Relaxed structures from a DFT study of SiC adsorbed on Al-terminated θ-CuAl2(001)

They can include metastable forms and reference structures, such as a clean host or a free molecule. Learned potentials proposed many of the starting structures, and made any amorphous part.

A slab (Al64CCu24Si), relaxed in rev-vdW-DF2 with the first 48 atoms held:
90
Lattice="12.0884 0 0 0 12.0884 0 0 0 22.5" pbc="T T F"
Al 3.979 0.957 6
Al 10.023 0.957 6
Al 0.957 2.065 6
Al 7.001 2.065 6
Al 5.088 3.979 6
Al 11.132 3.979 6
Al 2.065 5.088 6
Al 8.11 5.088 6
Al 3.979 7.001 6
Al 10.023 7.001 6
Al 0.957 8.11 6
Al 7.001 8.11 6
Al 5.088 10.023 6
Al 11.132 10.023 6
Al 2.065 11.132 6
Al 8.11 11.132 6
Cu 0 0 7.218
Cu 6.044 0 7.218
Cu 3.022 3.022 7.218
Cu 9.066 3.022 7.218
Cu 0 6.044 7.218
Cu 6.044 6.044 7.218
Cu 3.022 9.066 7.218
Cu 9.066 9.066 7.218
Al 2.065 0.957 8.435
Al 8.11 0.957 8.435
Al 5.088 2.065 8.435
Al 11.132 2.065 8.435
Al 0.957 3.979 8.435
Al 7.001 3.979 8.435
Al 3.979 5.088 8.435
Al 10.023 5.088 8.435
Al 2.065 7.001 8.435
Al 8.11 7.001 8.435
Al 5.088 8.11 8.435
Al 11.132 8.11 8.435
Al 0.957 10.023 8.435
Al 7.001 10.023 8.435
Al 3.979 11.132 8.435
Al 10.023 11.132 8.435
Cu 0 0 9.653
Cu 6.044 0 9.653
Cu 3.022 3.022 9.653
Cu 9.066 3.022 9.653
Cu 0 6.044 9.653
Cu 6.044 6.044 9.653
Cu 3.022 9.066 9.653
Cu 9.066 9.066 9.653
Al 10.003 0.911 10.769
Al 3.962 0.986 10.839
Al 0.932 2.082 10.801
Al 6.984 2.087 10.834
Al 5.087 3.991 10.816
Al 8.144 5.095 10.782
Al 3.982 6.993 10.792
Al 10.037 7.014 10.845
Al 6.982 8.102 10.833
Al 5.093 10.025 10.829
Al 11.151 9.975 10.773
Al 8.098 11.121 10.832
Al 2.086 11.162 10.797
Al 11.121 3.968 10.855
Al 2.073 5.092 10.874
Al 0.972 8.098 10.891
Cu 0.009 12.043 12.035
Cu 6.032 0.031 12.147
Cu 9.089 2.966 12.118
Cu 6.098 6.042 12.109
Cu 0.019 6.085 12.119
Cu 3.039 9.137 12.115
Cu 8.97 9.072 12.117
Cu 3 3.06 12.16
Al 8.212 0.817 13.067
Al 5.162 2.181 13.098
Al 7.058 4.004 13.142
Al 4.005 5.141 13.1
Al 8.249 6.854 13.068
Al 0.906 10.013 13.062
Al 6.849 9.963 13.104
Al 3.862 11.306 13.08
Al 1.927 1.014 13.206
Al 11.036 1.812 13.172
Al 5.058 8.05 13.167
Al 10.114 11.06 13.162
Al 0.88 3.667 13.259
Al 2.323 7.145 13.31
Al 10.92 8.329 13.312
Al 9.967 4.878 13.388
C 11.826 5.073 13.961
Si 0.228 6.727 14.554

A slab (Al64CCu24Si), relaxed in rev-vdW-DF2 with the first 48 atoms held:
90
Lattice="12.0884 0 0 0 12.0884 0 0 0 22.5" pbc="T T F"
Al 3.979 0.957 6
Al 10.023 0.957 6
Al 0.957 2.065 6
Al 7.001 2.065 6
Al 5.088 3.979 6
Al 11.132 3.979 6
Al 2.065 5.088 6
Al 8.11 5.088 6
Al 3.979 7.001 6
Al 10.023 7.001 6
Al 0.957 8.11 6
Al 7.001 8.11 6
Al 5.088 10.023 6
Al 11.132 10.023 6
Al 2.065 11.132 6
Al 8.11 11.132 6
Cu 0 0 7.218
Cu 6.044 0 7.218
Cu 3.022 3.022 7.218
Cu 9.066 3.022 7.218
Cu 0 6.044 7.218
Cu 6.044 6.044 7.218
Cu 3.022 9.066 7.218
Cu 9.066 9.066 7.218
Al 2.065 0.957 8.435
Al 8.11 0.957 8.435
Al 5.088 2.065 8.435
Al 11.132 2.065 8.435
Al 0.957 3.979 8.435
Al 7.001 3.979 8.435
Al 3.979 5.088 8.435
Al 10.023 5.088 8.435
Al 2.065 7.001 8.435
Al 8.11 7.001 8.435
Al 5.088 8.11 8.435
Al 11.132 8.11 8.435
Al 0.957 10.023 8.435
Al 7.001 10.023 8.435
Al 3.979 11.132 8.435
Al 10.023 11.132 8.435
Cu 0 0 9.653
Cu 6.044 0 9.653
Cu 3.022 3.022 9.653
Cu 9.066 3.022 9.653
Cu 0 6.044 9.653
Cu 6.044 6.044 9.653
Cu 3.022 9.066 9.653
Cu 9.066 9.066 9.653
Al 11.123 3.967 10.705
Al 3.964 0.928 10.824
Al 10.016 0.929 10.839
Al 0.962 2.114 10.786
Al 6.998 2.063 10.824
Al 5.125 3.986 10.805
Al 2.121 5.105 10.794
Al 8.132 5.091 10.78
Al 3.994 7.008 10.81
Al 10.029 6.985 10.839
Al 6.99 8.119 10.818
Al 5.068 10.007 10.846
Al 11.141 10.008 10.796
Al 8.112 11.116 10.825
Al 0.939 8.109 10.872
Al 2.031 11.149 10.86
Cu 3.126 3.01 12.102
Cu 9.081 2.952 12.097
Cu 0.03 5.967 12.085
Cu 6.131 6.071 12.109
Cu 9.042 9.045 12.122
Cu 6.037 12.059 12.131
Cu 12.069 0.128 12.188
Cu 2.968 9.082 12.155
Al 11.395 2.559 13.01
Al 8.181 0.839 13.097
Al 5.218 2.106 13.093
Al 7.054 3.986 13.131
Al 4.149 5.141 13.131
Al 8.226 6.917 13.1
Al 6.912 9.938 13.103
Al 0.785 9.987 13.083
Al 3.883 11.217 13.114
Al 2.069 1.031 13.174
Al 9.905 4.947 13.248
Al 5.044 8.077 13.178
Al 10.052 11.078 13.16
Al 2.212 7.019 13.252
Al 11.008 8.102 13.276
Al 1.602 4.252 13.401
C 11.779 4.499 13.774
Si 0.115 6.228 14.541

A slab (Al64CCu24Si), relaxed in rev-vdW-DF2 with the first 48 atoms held:
90
Lattice="12.0884 0 0 0 12.0884 0 0 0 22.5" pbc="T T F"
Al 3.979 0.957 6
Al 10.023 0.957 6
Al 0.957 2.065 6
Al 7.001 2.065 6
Al 5.088 3.979 6
Al 11.132 3.979 6
Al 2.065 5.088 6
Al 8.11 5.088 6
Al 3.979 7.001 6
Al 10.023 7.001 6
Al 0.957 8.11 6
Al 7.001 8.11 6
Al 5.088 10.023 6
Al 11.132 10.023 6
Al 2.065 11.132 6
Al 8.11 11.132 6
Cu 0 0 7.218
Cu 6.044 0 7.218
Cu 3.022 3.022 7.218
Cu 9.066 3.022 7.218
Cu 0 6.044 7.218
Cu 6.044 6.044 7.218
Cu 3.022 9.066 7.218
Cu 9.066 9.066 7.218
Al 2.065 0.957 8.435
Al 8.11 0.957 8.435
Al 5.088 2.065 8.435
Al 11.132 2.065 8.435
Al 0.957 3.979 8.435
Al 7.001 3.979 8.435
Al 3.979 5.088 8.435
Al 10.023 5.088 8.435
Al 2.065 7.001 8.435
Al 8.11 7.001 8.435
Al 5.088 8.11 8.435
Al 11.132 8.11 8.435
Al 0.957 10.023 8.435
Al 7.001 10.023 8.435
Al 3.979 11.132 8.435
Al 10.023 11.132 8.435
Cu 0 0 9.653
Cu 6.044 0 9.653
Cu 3.022 3.022 9.653
Cu 9.066 3.022 9.653
Cu 0 6.044 9.653
Cu 6.044 6.044 9.653
Cu 3.022 9.066 9.653
Cu 9.066 9.066 9.653
Al 3.983 0.926 10.817
Al 10.031 0.968 10.826
Al 0.949 2.073 10.837
Al 6.997 2.069 10.827
Al 5.096 3.954 10.81
Al 2.054 5.08 10.825
Al 8.106 5.109 10.781
Al 3.947 6.973 10.771
Al 10.001 7.004 10.781
Al 0.953 8.114 10.827
Al 11.156 10.014 10.81
Al 2.096 11.127 10.818
Al 8.138 11.164 10.771
Al 11.121 3.99 10.871
Al 7.017 8.093 10.851
Al 5.102 10.008 10.855
Cu 0.028 0.007 12.129
Cu 3.015 2.994 12.129
Cu 6.038 6.029 12.092
Cu 3.033 9.057 12.129
Cu 9.082 9.072 12.092
Cu 6.053 12.077 12.129
Cu 9.065 3.089 12.158
Cu 12.021 6.046 12.158
Al 2.228 0.794 13.066
Al 8.159 0.954 13.116
Al 5.106 2.067 13.126
Al 11.159 2.096 13.128
Al 0.926 3.952 13.128
Al 6.936 3.953 13.107
Al 3.946 5.092 13.1
Al 9.683 5.427 13.069
Al 2.069 6.952 13.116
Al 5.004 8.018 13.111
Al 11.158 8.175 13.107
Al 0.955 10.004 13.126
Al 7.093 10.107 13.112
Al 10.018 11.164 13.1
Al 4.093 11.018 13.386
Al 7.764 7.347 13.492
C 6.486 8.625 14.357
Si 5.412 9.697 15.315
